Relaxed structures from a DFT study of O at the coincidence interface of Ru(0001) with Ti(0001)

They can include metastable forms and reference structures, such as a clean host or a free molecule. Learned potentials proposed many of the starting structures, and made any amorphous part.

A periodic cell (ORu95Ti52), relaxed in r2SCAN with the first 29 atoms held:
148
Lattice="10.8168 0 0 -5.4084 9.3676 0 -5.4084 3.1225 21.8611" pbc="T T T"
Ti -4.581 6.018 18.827
Ti 5.49 3.174 18.908
Ti -2.504 3.744 18.884
Ti 0.239 4.628 18.886
Ti 3.228 5.356 18.884
Ti -1.746 6.794 18.908
Ti 1.175 7.486 18.897
Ti -6.671 8.085 18.908
Ti -3.651 8.953 18.884
Ti -0.779 9.666 18.897
Ti -8.731 10.269 18.897
Ti -5.787 10.888 18.886
Ti -2.787 11.906 18.886
Ru 3.575 4.398 21.034
Ru -4.574 4.484 21.018
Ru -1.848 4.523 21.034
Ru -5.912 6.779 21.018
Ru -3.257 6.791 21.018
Ru -0.455 6.775 21.002
Ru 2.245 6.794 21.012
Ru -4.653 9.132 21.034
Ru -1.913 9.085 21.012
Ru 0.827 9.14 21.046
Ru -7.3 9.213 21.002
Ru -0.58 11.433 21.002
Ru -8.667 11.541 21.012
Ru 0.93 4.431 21.095
Ru -3.303 11.407 21.095
Ru -5.962 11.584 21.095
Ru -0.527 2.107 1.33
Ru 2.179 2.11 1.32
Ru 4.903 2.113 1.341
Ru 7.611 2.12 1.345
Ru 3.542 4.434 1.313
Ru 6.252 4.45 1.308
Ru -1.87 4.473 1.308
Ru 0.824 4.454 1.32
Ru -3.24 6.809 1.311
Ru -0.539 6.812 1.341
Ru 2.175 6.768 1.349
Ru 4.872 6.78 1.31
Ru -4.606 9.132 1.31
Ru 3.522 9.116 1.339
Ru -1.898 9.15 1.349
Ru 0.825 9.137 1.362
Ru 0.824 1.323 3.434
Ru 3.523 1.333 3.436
Ru 8.944 1.323 3.437
Ru -0.529 3.668 3.43
Ru 2.174 3.664 3.443
Ru 4.883 3.672 3.431
Ru 7.593 3.674 3.441
Ru -1.886 6.009 3.427
Ru 0.818 6.002 3.437
Ru 3.53 5.998 3.436
Ru 6.232 6.009 3.439
Ru 4.882 8.347 3.44
Ru -3.245 8.354 3.433
Ru 6.24 1.334 3.452
Ru 2.18 8.341 3.452
Ru -0.538 8.352 3.455
Ru -0.529 2.102 5.587
Ru 2.167 2.099 5.595
Ru 4.868 2.096 5.585
Ru 7.584 2.097 5.59
Ru -1.874 4.435 5.589
Ru 0.817 4.441 5.586
Ru 3.513 4.443 5.587
Ru 6.226 4.435 5.571
Ru -3.223 6.78 5.572
Ru -0.517 6.779 5.59
Ru 2.176 6.79 5.593
Ru 4.879 6.795 5.575
Ru -4.578 9.139 5.594
Ru -1.88 9.123 5.592
Ru 0.825 9.129 5.586
Ru 3.53 9.142 5.59
Ru 0.782 1.333 7.731
Ru 3.524 1.29 7.692
Ru 6.208 1.323 7.696
Ru -1.87 1.364 7.715
Ru -0.533 3.624 7.701
Ru -3.256 3.651 7.692
Ru 2.163 3.667 7.713
Ru 4.844 3.65 7.673
Ru -4.584 5.996 7.666
Ru -1.857 5.991 7.674
Ru 0.85 6.011 7.7
Ru 3.541 6.018 7.684
Ru -3.216 8.31 7.678
Ru -0.523 8.327 7.704
Ru -5.927 8.371 7.691
Ru 2.181 8.356 7.696
Ru 2.185 2.097 9.82
Ru -1.888 4.337 9.836
Ru 6.105 4.448 9.792
Ru -3.179 6.615 9.827
Ru 4.974 6.853 9.806
Ru -4.462 9.093 9.831
Ru 0.825 9.128 9.822
Ru 3.56 9.184 9.826
Ru 4.791 2.09 9.862
Ru 7.503 2.11 9.871
Ru 0.777 4.433 9.858
Ru 3.459 4.495 9.875
Ru -0.489 6.737 9.871
Ru 2.242 6.855 9.883
Ru -1.859 9.052 9.876
Ti -2.097 2.303 11.893
Ti 1.035 3.013 11.88
Ti -5.572 9.232 11.884
Ti 3.915 3.575 12.003
Ti -4.004 4.424 12.008
Ti -1.266 5.243 11.979
Ti 1.57 5.828 11.971
Ti 4.417 6.386 12.002
Ti -3.339 7.436 12.003
Ti -0.411 8.054 12
Ti 2.415 8.661 11.982
Ti -2.405 10.206 11.982
Ti 0.496 10.85 11.99
O -5.721 11.101 12.254
Ti -5.785 11.097 14.233
Ti 2.548 2.47 14.335
Ti 5.448 3.191 14.279
Ti -2.475 3.88 14.322
Ti 0.405 4.623 14.337
Ti 3.288 5.301 14.299
Ti -4.569 6.056 14.257
Ti -1.674 6.79 14.282
Ti 1.249 7.48 14.285
Ti -6.65 8.178 14.274
Ti -3.713 8.947 14.345
Ti -0.8 9.672 14.282
Ti 2.116 10.383 14.294
Ti 0.827 2.903 16.607
Ti 3.804 3.655 16.585
Ti -4.133 4.346 16.571
Ti -1.278 5.126 16.586
Ti 1.666 5.778 16.601
Ti -6.253 6.496 16.556
Ti -3.336 7.252 16.569
Ti -0.428 7.96 16.608
Ti 2.496 8.656 16.61
Ti -5.424 9.368 16.561
Ti -2.479 10.133 16.611
Ti 0.434 10.855 16.606
Ti -7.445 11.548 16.592

A periodic cell (ORu95Ti52), relaxed in r2SCAN with the first 29 atoms held:
148
Lattice="10.8168 0 0 -5.4084 9.3676 0 -5.4084 3.1225 21.8611" pbc="T T T"
Ti -4.581 6.018 18.827
Ti 5.49 3.174 18.908
Ti -2.504 3.744 18.884
Ti 0.239 4.628 18.886
Ti 3.228 5.356 18.884
Ti -1.746 6.794 18.908
Ti 1.175 7.486 18.897
Ti -6.671 8.085 18.908
Ti -3.651 8.953 18.884
Ti -0.779 9.666 18.897
Ti -8.731 10.269 18.897
Ti -5.787 10.888 18.886
Ti -2.787 11.906 18.886
Ru 3.575 4.398 21.034
Ru -4.574 4.484 21.018
Ru -1.848 4.523 21.034
Ru -5.912 6.779 21.018
Ru -3.257 6.791 21.018
Ru -0.455 6.775 21.002
Ru 2.245 6.794 21.012
Ru -4.653 9.132 21.034
Ru -1.913 9.085 21.012
Ru 0.827 9.14 21.046
Ru -7.3 9.213 21.002
Ru -0.58 11.433 21.002
Ru -8.667 11.541 21.012
Ru 0.93 4.431 21.095
Ru -3.303 11.407 21.095
Ru -5.962 11.584 21.095
Ru -0.537 2.117 1.32
Ru 2.172 2.118 1.322
Ru 4.892 2.121 1.343
Ru 7.601 2.13 1.349
Ru 3.533 4.442 1.312
Ru -1.882 4.482 1.312
Ru 0.814 4.462 1.319
Ru 6.241 4.46 1.312
Ru -3.25 6.821 1.308
Ru -0.55 6.82 1.341
Ru 2.162 6.777 1.347
Ru 4.863 6.787 1.306
Ru -4.615 9.144 1.322
Ru 3.511 9.127 1.34
Ru -1.908 9.16 1.346
Ru 0.815 9.147 1.364
Ru 0.806 1.341 3.431
Ru 8.929 1.343 3.448
Ru -0.548 3.686 3.432
Ru 2.157 3.682 3.433
Ru 4.865 3.686 3.429
Ru 7.576 3.693 3.438
Ru -1.907 6.028 3.429
Ru 0.797 6.018 3.437
Ru 3.51 6.011 3.427
Ru 6.214 6.026 3.441
Ru -3.262 8.373 3.438
Ru 4.865 8.363 3.429
Ru 3.506 1.348 3.452
Ru 6.223 1.351 3.458
Ru -0.556 8.371 3.45
Ru 2.161 8.358 3.45
Ru -0.546 2.131 5.591
Ru 2.147 2.119 5.595
Ru 4.85 2.12 5.596
Ru 7.56 2.127 5.601
Ru -1.907 4.465 5.592
Ru 0.796 4.467 5.589
Ru 3.495 4.456 5.58
Ru 6.196 4.458 5.581
Ru -3.258 6.815 5.572
Ru -0.552 6.807 5.583
Ru 2.141 6.813 5.584
Ru 4.846 6.813 5.557
Ru -1.903 9.148 5.594
Ru -4.605 9.162 5.6
Ru 0.8 9.156 5.588
Ru 3.502 9.166 5.583
Ru 0.782 1.321 7.731
Ru 3.495 1.33 7.718
Ru 6.192 1.349 7.721
Ru -1.908 1.371 7.713
Ru -3.287 3.697 7.696
Ru -0.576 3.703 7.702
Ru 2.141 3.688 7.701
Ru 4.824 3.677 7.693
Ru -4.636 6.031 7.66
Ru -1.915 6.032 7.684
Ru 0.796 6.041 7.706
Ru 3.478 6.03 7.651
Ru -5.952 8.402 7.664
Ru -3.287 8.382 7.73
Ru -0.54 8.354 7.696
Ru 2.152 8.384 7.692
Ru 4.808 6.847 9.723
Ru 0.788 4.461 9.839
Ru 6.076 4.511 9.845
Ru -3.32 6.731 9.78
Ru -1.841 9.089 9.815
Ru 3.538 9.222 9.818
Ru 2.161 2.124 9.853
Ru 4.819 2.108 9.886
Ru -0.534 2.194 9.886
Ru 7.522 2.151 9.874
Ru -1.965 4.463 9.886
Ru 3.429 4.525 9.876
Ru -0.583 6.745 9.894
Ru 2.167 6.849 9.872
Ru 0.822 9.161 9.857
Ti -4.598 9.183 10.28
Ti -1.83 1.936 11.921
Ti 2.655 8.517 11.944
Ti 1.088 2.906 12.011
Ti 4.031 3.53 11.997
Ti -3.82 4.139 11.979
Ti -0.981 4.943 12.042
Ti 1.817 5.714 12.015
Ti 4.852 6.261 11.957
Ti -2.998 7.19 12.016
Ti -0.195 7.921 11.982
Ti -2.285 10.147 11.962
Ti 0.642 10.716 12.004
O -3.856 8.96 12.175
Ti -3.853 8.972 14.113
Ti 2.605 2.413 14.346
Ti 5.533 3.076 14.278
Ti -2.386 3.764 14.285
Ti 0.559 4.558 14.34
Ti 3.44 5.259 14.286
Ti -4.47 5.916 14.296
Ti -1.521 6.717 14.293
Ti 1.356 7.461 14.305
Ti -0.765 9.549 14.289
Ti 2.227 10.278 14.271
Ti -6.607 8.102 14.37
Ti -5.724 11.128 14.427
Ti -3.292 7.274 16.515
Ti -5.371 9.314 16.54
Ti 3.852 3.617 16.576
Ti -4.08 4.295 16.568
Ti -1.248 5.064 16.57
Ti 1.724 5.757 16.598
Ti -6.22 6.456 16.57
Ti -0.362 7.907 16.622
Ti 2.541 8.64 16.62
Ti -2.495 10.065 16.571
Ti 0.456 10.802 16.597
Ti -7.452 11.535 16.607
Ti 0.886 2.909 16.654

A periodic cell (Ru96Ti52), relaxed in r2SCAN with the first 29 atoms held:
148
Lattice="10.8168 0 0 -5.4084 9.3676 0 -5.4084 3.1225 21.8611" pbc="T T T"
Ti -4.581 6.018 18.827
Ti 5.49 3.174 18.908
Ti -2.504 3.744 18.884
Ti 0.239 4.628 18.886
Ti 3.228 5.356 18.884
Ti -1.746 6.794 18.908
Ti 1.175 7.486 18.897
Ti -6.671 8.085 18.908
Ti -3.651 8.953 18.884
Ti -0.779 9.666 18.897
Ti -8.731 10.269 18.897
Ti -5.787 10.888 18.886
Ti -2.787 11.906 18.886
Ru 3.575 4.398 21.034
Ru -4.574 4.484 21.018
Ru -1.848 4.523 21.034
Ru -5.912 6.779 21.018
Ru -3.257 6.791 21.018
Ru -0.455 6.775 21.002
Ru 2.245 6.794 21.012
Ru -4.653 9.132 21.034
Ru -1.913 9.085 21.012
Ru 0.827 9.14 21.046
Ru -7.3 9.213 21.002
Ru -0.58 11.433 21.002
Ru -8.667 11.541 21.012
Ru 0.93 4.431 21.095
Ru -3.303 11.407 21.095
Ru -5.962 11.584 21.095
Ru -0.536 2.112 1.319
Ru 2.172 2.113 1.322
Ru 4.893 2.115 1.342
Ru 7.601 2.124 1.349
Ru 3.533 4.438 1.311
Ru -1.881 4.479 1.311
Ru 0.814 4.458 1.319
Ru 6.242 4.455 1.31
Ru -3.249 6.816 1.309
Ru -0.55 6.816 1.34
Ru 2.162 6.774 1.347
Ru 4.863 6.783 1.306
Ru -4.615 9.139 1.32
Ru 3.511 9.122 1.34
Ru -1.908 9.155 1.349
Ru 0.815 9.143 1.364
Ru 0.805 1.332 3.434
Ru 3.505 1.339 3.448
Ru 8.929 1.334 3.446
Ru -0.548 3.679 3.431
Ru 2.156 3.674 3.43
Ru 4.865 3.678 3.426
Ru 7.577 3.684 3.437
Ru -1.904 6.019 3.428
Ru 0.797 6.01 3.436
Ru 3.51 6.004 3.427
Ru 6.215 6.018 3.437
Ru -3.261 8.364 3.439
Ru 2.16 8.351 3.45
Ru 4.865 8.355 3.43
Ru 6.223 1.342 3.461
Ru -0.556 8.362 3.454
Ru -0.553 2.116 5.587
Ru 2.151 2.11 5.593
Ru 4.844 2.106 5.596
Ru 7.559 2.113 5.603
Ru 3.493 4.446 5.573
Ru 6.196 4.445 5.574
Ru -1.905 4.455 5.592
Ru 0.795 4.457 5.588
Ru -3.255 6.799 5.569
Ru -0.552 6.794 5.589
Ru 2.138 6.805 5.584
Ru 4.852 6.798 5.556
Ru -4.601 9.147 5.604
Ru -1.905 9.139 5.597
Ru 0.795 9.142 5.593
Ru 3.498 9.158 5.58
Ru 3.476 6.02 7.637
Ru -1.912 1.345 7.722
Ru 0.785 1.315 7.722
Ru 3.483 1.303 7.726
Ru 6.182 1.335 7.718
Ru -3.291 3.682 7.688
Ru -0.571 3.679 7.705
Ru 2.137 3.68 7.695
Ru 4.82 3.664 7.677
Ru -4.616 6.013 7.658
Ru -1.917 6.018 7.693
Ru 0.801 6.027 7.714
Ru -3.274 8.348 7.728
Ru -0.559 8.348 7.714
Ru -5.964 8.389 7.66
Ru 2.152 8.378 7.702
Ru 4.83 6.815 9.676
Ru 3.434 4.529 9.849
Ru 6.073 4.477 9.825
Ru 2.157 2.142 9.863
Ru 4.794 2.101 9.873
Ru 7.506 2.134 9.87
Ru -0.549 2.164 9.869
Ru -1.949 4.413 9.861
Ru 0.779 4.434 9.858
Ru -3.293 6.668 9.861
Ru -0.562 6.736 9.878
Ru 2.187 6.854 9.883
Ru -1.894 9.079 9.913
Ru 0.809 9.152 9.851
Ru 3.531 9.191 9.851
Ti -4.568 9.166 10.023
Ti 4.753 6.455 11.936
Ti -1.935 2.119 11.96
Ti 0.969 2.825 12.01
Ti 3.971 3.599 11.983
Ti -3.89 4.306 11.996
Ti -1.132 5.125 12.011
Ti 1.728 5.739 11.985
Ti -0.271 7.994 11.976
Ti 2.556 8.61 11.983
Ti -2.324 10.213 11.994
Ti 0.585 10.805 11.996
Ti -3.163 7.398 12.055
Ru -5.525 9.554 12.52
Ti 2.632 2.479 14.323
Ti 5.515 3.132 14.281
Ti -2.392 3.831 14.308
Ti 0.505 4.58 14.305
Ti 3.406 5.305 14.273
Ti -4.475 5.96 14.281
Ti -1.552 6.754 14.286
Ti 1.327 7.464 14.293
Ti -6.55 8.138 14.293
Ti -3.702 8.97 14.281
Ti -0.741 9.608 14.279
Ti 2.216 10.329 14.261
Ti -5.734 11.098 14.374
Ti -3.293 7.261 16.542
Ti 0.885 2.924 16.633
Ti 3.847 3.646 16.577
Ti -4.087 4.324 16.573
Ti -1.236 5.09 16.574
Ti 1.703 5.766 16.59
Ti -6.22 6.477 16.559
Ti -0.383 7.943 16.613
Ti 2.545 8.654 16.605
Ti -5.378 9.33 16.604
Ti -2.467 10.12 16.591
Ti 0.467 10.826 16.597
Ti -7.45 11.548 16.614

A slab (ORu96Ti52, net moment 12.8 μB), relaxed in r2SCAN with the first 29 atoms held:
149
Lattice="10.8168 0 0 -5.4084 9.3676 0 0 0 32.56" pbc="T T F"
Ti 4.628 0.299 13.322
Ti 7.493 0.902 13.322
Ti -0.381 1.521 13.312
Ti 2.62 2.539 13.312
Ti 5.489 3.175 13.334
Ti 8.312 3.745 13.309
Ti 0.238 4.629 13.312
Ti 3.227 5.357 13.309
Ti 6.235 6.019 13.253
Ti -1.747 6.795 13.334
Ti 1.174 7.487 13.322
Ti 4.145 8.086 13.334
Ti -3.652 8.955 13.309
Ru 4.827 2.066 15.428
Ru 7.557 2.175 15.438
Ru 6.242 4.485 15.444
Ru -3.258 6.792 15.444
Ru -0.456 6.776 15.428
Ru 2.244 6.795 15.438
Ru 4.903 6.78 15.444
Ru -1.915 9.086 15.438
Ru 3.516 9.214 15.428
Ru 2.104 2.04 15.521
Ru -0.555 2.217 15.521
Ru 0.929 4.432 15.521
Ru 3.573 4.399 15.46
Ru -1.849 4.524 15.46
Ru -4.655 9.133 15.46
Ru 0.826 9.141 15.472
O 4.988 4.819 5.434
Ti 3.777 3.661 6.389
Ti 6.596 4.35 6.392
Ti 4.592 6.446 6.39
Ti 0.005 0.009 6.508
Ti 2.922 0.775 6.516
Ti 8.729 2.169 6.523
Ti 0.835 2.909 6.519
Ti -1.274 5.047 6.499
Ti -0.419 7.95 6.517
Ti 2.509 8.639 6.515
Ti 5.843 1.383 6.626
Ti 1.577 5.8 6.635
Ti -3.277 7.271 6.616
Ti 8.27 3.864 8.645
Ti 4.178 8.142 8.646
Ti 4.505 0.21 8.717
Ti 7.551 0.958 8.716
Ti -0.405 1.692 8.679
Ti 2.514 2.464 8.665
Ti 5.386 3.167 8.652
Ti 0.349 4.518 8.72
Ti 3.357 5.295 8.652
Ti 6.214 5.992 8.65
Ti -1.587 6.696 8.696
Ti 1.238 7.545 8.719
Ti -3.757 8.967 8.699
Ti 5.832 1.463 11.043
Ti 8.765 2.196 11.047
Ti 3.789 3.636 11.006
Ti 6.676 4.319 10.998
Ti -1.309 5.084 11.036
Ti 1.641 5.765 11.031
Ti 4.546 6.483 10.998
Ti -3.327 7.256 10.998
Ti 5.372 9.325 11.026
Ti 2.895 0.773 11.057
Ti 0.842 2.878 11.074
Ti -0.438 7.941 11.069
Ti 2.513 8.644 11.066
Ru 2.172 0.527 17.63
Ru 4.87 0.539 17.597
Ru 7.576 0.572 17.596
Ru 10.275 0.572 17.625
Ru 0.825 2.896 17.649
Ru 3.521 2.876 17.625
Ru 6.209 2.894 17.598
Ru 8.915 2.915 17.63
Ru -0.505 5.242 17.624
Ru 2.203 5.25 17.631
Ru 4.881 5.237 17.608
Ru 7.587 5.241 17.609
Ru -1.865 7.561 17.599
Ru 0.843 7.58 17.596
Ru 3.538 7.603 17.598
Ru 6.231 7.582 17.608
Ru -0.539 2.12 19.728
Ru 2.179 2.103 19.728
Ru 4.882 2.107 19.71
Ru 7.574 2.121 19.715
Ru -1.88 4.468 19.721
Ru 0.834 4.465 19.728
Ru 3.538 4.452 19.72
Ru 6.234 4.457 19.716
Ru -3.231 6.8 19.716
Ru -0.52 6.804 19.71
Ru 2.187 6.807 19.715
Ru 4.88 6.8 19.716
Ru -4.593 9.136 19.72
Ru -1.878 9.129 19.715
Ru 0.825 9.141 19.712
Ru 3.521 9.145 19.711
Ru 2.174 0.552 21.871
Ru 4.878 0.553 21.863
Ru 7.582 0.558 21.863
Ru 10.287 0.556 21.87
Ru 0.823 2.897 21.865
Ru 3.527 2.897 21.87
Ru 6.228 2.899 21.87
Ru 8.934 2.899 21.871
Ru -0.527 5.239 21.87
Ru 2.178 5.24 21.871
Ru 4.88 5.24 21.871
Ru 7.582 5.239 21.871
Ru -1.881 7.578 21.871
Ru 0.826 7.582 21.863
Ru 3.53 7.583 21.871
Ru 6.233 7.58 21.871
Ru -0.53 2.116 24.013
Ru 2.175 2.115 24.013
Ru 4.88 2.114 24.009
Ru 7.582 2.116 24.01
Ru -1.88 4.459 24.014
Ru 0.823 4.458 24.013
Ru 3.528 4.456 24.014
Ru 6.232 4.458 24.014
Ru -3.233 6.8 24.014
Ru -0.528 6.801 24.009
Ru 2.175 6.8 24.01
Ru 4.879 6.799 24.014
Ru -4.587 9.142 24.014
Ru -1.881 9.141 24.01
Ru 0.823 9.142 24.01
Ru 3.525 9.142 24.009
Ru 2.175 0.555 26.056
Ru 4.882 0.555 26.056
Ru 7.583 0.554 26.056
Ru 10.287 0.555 26.057
Ru 0.824 2.897 26.054
Ru 3.528 2.896 26.057
Ru 6.234 2.896 26.057
Ru 8.937 2.898 26.056
Ru -0.527 5.24 26.057
Ru 2.176 5.238 26.056
Ru 4.881 5.238 26.057
Ru 7.585 5.24 26.057
Ru -1.88 7.583 26.057
Ru 0.823 7.583 26.055
Ru 3.526 7.58 26.057
Ru 6.23 7.581 26.057

A slab (ORu96Ti52, net moment 13.5 μB), relaxed in r2SCAN with the first 29 atoms held:
149
Lattice="10.8168 0 0 -5.4084 9.3676 0 0 0 32.56" pbc="T T F"
Ti 4.628 0.299 13.322
Ti 7.493 0.902 13.322
Ti -0.381 1.521 13.312
Ti 2.62 2.539 13.312
Ti 5.489 3.175 13.334
Ti 8.312 3.745 13.309
Ti 0.238 4.629 13.312
Ti 3.227 5.357 13.309
Ti 6.235 6.019 13.253
Ti -1.747 6.795 13.334
Ti 1.174 7.487 13.322
Ti 4.145 8.086 13.334
Ti -3.652 8.955 13.309
Ru 4.827 2.066 15.428
Ru 7.557 2.175 15.438
Ru 6.242 4.485 15.444
Ru -3.258 6.792 15.444
Ru -0.456 6.776 15.428
Ru 2.244 6.795 15.438
Ru 4.903 6.78 15.444
Ru -1.915 9.086 15.438
Ru 3.516 9.214 15.428
Ru 2.104 2.04 15.521
Ru -0.555 2.217 15.521
Ru 0.929 4.432 15.521
Ru 3.573 4.399 15.46
Ru -1.849 4.524 15.46
Ru -4.655 9.133 15.46
Ru 0.826 9.141 15.472
O 5.41 3.139 5.636
Ti 5.826 1.419 6.401
Ti 3.703 3.637 6.378
Ti 6.687 4.373 6.377
Ti -0.003 0.024 6.469
Ti 0.831 2.924 6.494
Ti -1.259 5.086 6.502
Ti 1.634 5.753 6.518
Ti -3.317 7.21 6.485
Ti -0.39 7.951 6.519
Ti 2.463 8.655 6.499
Ti 2.84 0.714 6.646
Ti 8.804 2.123 6.647
Ti 4.575 6.581 6.63
Ti 4.618 0.272 8.689
Ti 7.4 0.957 8.692
Ti -0.279 1.673 8.706
Ti 2.512 2.519 8.687
Ti 8.276 3.893 8.664
Ti 0.357 4.553 8.684
Ti 3.311 5.25 8.667
Ti 6.293 5.957 8.672
Ti -1.661 6.782 8.662
Ti 1.279 7.426 8.681
Ti 4.12 8.305 8.685
Ti -3.827 8.81 8.687
Ti 5.402 3.137 8.772
Ti 2.888 0.756 11.014
Ti 5.816 1.482 11.049
Ti 8.759 2.167 11.012
Ti 3.81 3.638 11.016
Ti 6.67 4.302 11.004
Ti -1.302 5.101 11.023
Ti 1.641 5.754 11.044
Ti 4.541 6.497 10.981
Ti -3.327 7.243 11.024
Ti 5.387 9.326 11.043
Ti 0.834 2.91 11.075
Ti -0.429 7.943 11.054
Ti 2.484 8.646 11.062
Ru 2.172 0.527 17.631
Ru 4.87 0.539 17.597
Ru 7.577 0.572 17.597
Ru 10.275 0.572 17.625
Ru 0.825 2.897 17.649
Ru 3.521 2.876 17.625
Ru 6.21 2.894 17.599
Ru 8.915 2.915 17.631
Ru -0.505 5.242 17.625
Ru 2.203 5.249 17.63
Ru 4.882 5.237 17.609
Ru 7.587 5.241 17.609
Ru -1.865 7.561 17.598
Ru 0.844 7.58 17.596
Ru 3.538 7.603 17.598
Ru 6.231 7.582 17.609
Ru -0.539 2.12 19.728
Ru 2.179 2.103 19.728
Ru 4.882 2.107 19.71
Ru 7.574 2.121 19.715
Ru -1.88 4.468 19.721
Ru 0.834 4.466 19.728
Ru 3.539 4.453 19.72
Ru 6.234 4.457 19.716
Ru -3.231 6.8 19.716
Ru -0.52 6.805 19.71
Ru 2.187 6.807 19.715
Ru 4.88 6.8 19.716
Ru -4.593 9.136 19.72
Ru -1.878 9.129 19.715
Ru 0.825 9.141 19.712
Ru 3.521 9.145 19.71
Ru 2.175 0.553 21.871
Ru 4.878 0.553 21.863
Ru 7.582 0.558 21.863
Ru 10.287 0.556 21.87
Ru 0.823 2.897 21.865
Ru 3.527 2.897 21.87
Ru 6.229 2.899 21.871
Ru 8.934 2.899 21.871
Ru -0.527 5.239 21.87
Ru 2.178 5.24 21.871
Ru 4.88 5.24 21.871
Ru 7.583 5.239 21.871
Ru -1.881 7.578 21.871
Ru 0.826 7.582 21.863
Ru 3.53 7.583 21.871
Ru 6.233 7.581 21.871
Ru -0.53 2.116 24.013
Ru 2.175 2.115 24.013
Ru 4.88 2.115 24.009
Ru 7.583 2.116 24.01
Ru -1.88 4.46 24.014
Ru 0.824 4.459 24.013
Ru 3.528 4.457 24.014
Ru 6.232 4.458 24.014
Ru -3.233 6.8 24.014
Ru -0.528 6.801 24.009
Ru 2.176 6.801 24.01
Ru 4.879 6.8 24.014
Ru -4.587 9.142 24.014
Ru -1.881 9.141 24.011
Ru 0.823 9.142 24.01
Ru 3.526 9.142 24.009
Ru 2.175 0.555 26.056
Ru 4.882 0.555 26.056
Ru 7.583 0.554 26.056
Ru 10.287 0.556 26.057
Ru 0.824 2.897 26.054
Ru 3.528 2.896 26.057
Ru 6.234 2.896 26.057
Ru 8.937 2.898 26.056
Ru -0.527 5.24 26.057
Ru 2.176 5.238 26.056
Ru 4.881 5.238 26.057
Ru 7.585 5.24 26.057
Ru -1.88 7.584 26.057
Ru 0.823 7.583 26.056
Ru 3.526 7.58 26.057
Ru 6.231 7.581 26.057

A slab (ORu96Ti52, net moment 13.4 μB), relaxed in r2SCAN with the first 29 atoms held:
149
Lattice="10.8168 0 0 -5.4084 9.3676 0 0 0 32.56" pbc="T T F"
Ti 4.628 0.299 13.322
Ti 7.493 0.902 13.322
Ti -0.381 1.521 13.312
Ti 2.62 2.539 13.312
Ti 5.489 3.175 13.334
Ti 8.312 3.745 13.309
Ti 0.238 4.629 13.312
Ti 3.227 5.357 13.309
Ti 6.235 6.019 13.253
Ti -1.747 6.795 13.334
Ti 1.174 7.487 13.322
Ti 4.145 8.086 13.334
Ti -3.652 8.955 13.309
Ru 4.827 2.066 15.428
Ru 7.557 2.175 15.438
Ru 6.242 4.485 15.444
Ru -3.258 6.792 15.444
Ru -0.456 6.776 15.428
Ru 2.244 6.795 15.438
Ru 4.903 6.78 15.444
Ru -1.915 9.086 15.438
Ru 3.516 9.214 15.428
Ru 2.104 2.04 15.521
Ru -0.555 2.217 15.521
Ru 0.929 4.432 15.521
Ru 3.573 4.399 15.46
Ru -1.849 4.524 15.46
Ru -4.655 9.133 15.46
Ru 0.826 9.141 15.472
O 6.234 6.019 5.601
Ti 6.655 4.303 6.373
Ti 4.539 6.513 6.373
Ti -3.307 7.241 6.372
Ti 2.93 0.727 6.495
Ti 5.855 1.454 6.52
Ti 8.712 2.159 6.495
Ti 0.826 2.896 6.49
Ti 1.653 5.804 6.495
Ti -0.439 7.974 6.52
Ti 2.47 8.63 6.52
Ti -0.005 0.096 6.632
Ti 3.666 3.578 6.633
Ti -1.184 5.015 6.632
Ti 4.575 0.307 8.682
Ti 7.524 0.944 8.683
Ti -0.457 1.808 8.707
Ti 2.411 2.33 8.707
Ti 5.456 3.161 8.665
Ti 8.23 3.833 8.666
Ti 0.525 4.552 8.707
Ti 3.343 5.385 8.666
Ti -1.718 6.774 8.665
Ti 1.194 7.44 8.683
Ti 4.148 8.123 8.665
Ti -3.687 8.841 8.666
Ti 6.235 6.019 8.771
Ti 3.78 3.633 10.99
Ti 6.67 4.338 11.003
Ti -1.289 5.086 10.99
Ti 4.561 6.482 11.004
Ti -3.346 7.237 11.003
Ti 5.395 9.337 10.991
Ti 2.901 0.741 11.054
Ti 5.835 1.467 11.053
Ti 8.739 2.176 11.054
Ti 0.826 2.896 11.088
Ti 1.654 5.771 11.054
Ti -0.442 7.949 11.053
Ti 2.492 8.64 11.054
Ru 2.172 0.527 17.63
Ru 4.87 0.539 17.597
Ru 7.576 0.572 17.597
Ru 10.275 0.572 17.625
Ru 0.825 2.896 17.648
Ru 3.521 2.876 17.625
Ru 6.21 2.894 17.599
Ru 8.915 2.914 17.63
Ru -0.505 5.242 17.625
Ru 2.203 5.25 17.63
Ru 4.882 5.237 17.609
Ru 7.587 5.24 17.609
Ru -1.865 7.561 17.599
Ru 0.844 7.58 17.596
Ru 3.538 7.603 17.598
Ru 6.231 7.582 17.609
Ru -0.539 2.12 19.729
Ru 2.179 2.103 19.728
Ru 4.882 2.107 19.71
Ru 7.574 2.121 19.715
Ru -1.88 4.468 19.72
Ru 0.834 4.465 19.728
Ru 3.538 4.452 19.72
Ru 6.234 4.457 19.716
Ru -3.231 6.8 19.716
Ru -0.52 6.804 19.711
Ru 2.187 6.807 19.715
Ru 4.88 6.8 19.716
Ru -4.593 9.136 19.72
Ru -1.878 9.129 19.715
Ru 0.825 9.141 19.712
Ru 3.521 9.145 19.711
Ru 2.174 0.552 21.871
Ru 4.878 0.553 21.863
Ru 7.582 0.558 21.863
Ru 10.287 0.556 21.87
Ru 0.823 2.897 21.865
Ru 3.527 2.896 21.87
Ru 6.228 2.899 21.871
Ru 8.934 2.899 21.871
Ru -0.528 5.239 21.87
Ru 2.178 5.24 21.871
Ru 4.88 5.24 21.871
Ru 7.582 5.239 21.871
Ru -1.881 7.578 21.871
Ru 0.826 7.581 21.863
Ru 3.53 7.583 21.871
Ru 6.233 7.58 21.871
Ru -0.53 2.116 24.013
Ru 2.175 2.115 24.013
Ru 4.88 2.114 24.009
Ru 7.582 2.116 24.01
Ru -1.88 4.459 24.013
Ru 0.823 4.458 24.013
Ru 3.528 4.456 24.014
Ru 6.232 4.458 24.014
Ru -3.233 6.8 24.014
Ru -0.528 6.801 24.009
Ru 2.176 6.8 24.01
Ru 4.879 6.799 24.014
Ru -4.587 9.142 24.014
Ru -1.881 9.141 24.01
Ru 0.823 9.142 24.01
Ru 3.525 9.142 24.009
Ru 2.175 0.555 26.056
Ru 4.882 0.555 26.056
Ru 7.583 0.553 26.056
Ru 10.287 0.555 26.057
Ru 0.824 2.897 26.054
Ru 3.528 2.896 26.057
Ru 6.234 2.895 26.057
Ru 8.936 2.898 26.056
Ru -0.527 5.24 26.057
Ru 2.176 5.238 26.056
Ru 4.881 5.238 26.057
Ru 7.585 5.24 26.057
Ru -1.88 7.583 26.057
Ru 0.823 7.583 26.056
Ru 3.526 7.58 26.057
Ru 6.23 7.581 26.057
